Relaxed structures: R-3c RhF3(01-12) on R-3c Al2O3(01-12)

1 cell of RhF3(01-12) on 1 of Al2O3(01-12), with [2-1-10] along [2-1-10]; the film is strained by −1.8% and −3.6% in the plane and +0.9% along its normal. The learned potential PET-MAD placed the film on the substrate, for up to three pairs of terminations. DFT then relaxed up to 6 Å on each side of the interface, with the rest of the substrate held and the rest of the film rigid, and the same atoms of each slab alone.

The strained slab of R-3c RhF3(01-12) alone (42 F and 14 Rh atoms), relaxed in r2SCAN+rVV10:
56
Lattice="4.7491 0 0 0 5.1145 0 0 0 38.4" pbc="T T F"
F 1.882 3.562 6.737
F 0.315 1.6 7.713
F 4.238 4.169 7.728
Rh 3.462 0.706 8.431
Rh 1.085 3.272 8.418
F 2.698 2.389 9.097
F 1.819 4.961 9.086
F 4.218 0.49 10.219
F 0.2 3.043 10.238
F 1.745 1.144 11.367
F 2.636 3.704 11.364
Rh 3.377 0.281 12.012
Rh 1.004 2.837 12.017
F 4.132 1.966 12.675
F 0.26 4.526 12.669
F 2.566 0.068 13.81
F 1.824 2.628 13.811
F 0.254 0.729 14.944
F 4.127 3.282 14.948
Rh 1.006 2.409 15.608
Rh 3.382 4.966 15.608
F 2.634 1.535 16.264
F 1.757 4.09 16.27
F 0.191 2.192 17.405
F 4.198 4.752 17.406
F 1.752 0.291 18.543
F 2.629 2.852 18.538
Rh 1.007 1.975 19.203
Rh 3.381 4.532 19.203
F 4.132 1.099 19.865
F 0.26 3.659 19.859
F 1.824 1.761 21.001
F 2.566 4.316 21
F 4.127 2.414 22.138
F 0.254 4.976 22.133
Rh 1.006 1.542 22.797
Rh 3.382 4.098 22.798
F 2.634 0.668 23.453
F 1.757 3.223 23.46
F 0.191 1.325 24.595
F 4.198 3.884 24.596
F 2.629 1.985 25.728
F 1.752 4.538 25.733
Rh 1.01 1.111 26.39
Rh 3.384 3.668 26.397
F 4.132 0.242 27.049
F 0.265 2.797 27.047
F 1.797 0.902 28.18
F 2.556 3.46 28.189
F 4.056 1.548 29.341
F 0.194 4.101 29.343
Rh 0.926 0.675 30.005
Rh 3.297 3.241 30.01
F 1.688 2.348 30.728
F 2.519 4.9 30.703
F 0.147 0.395 31.692
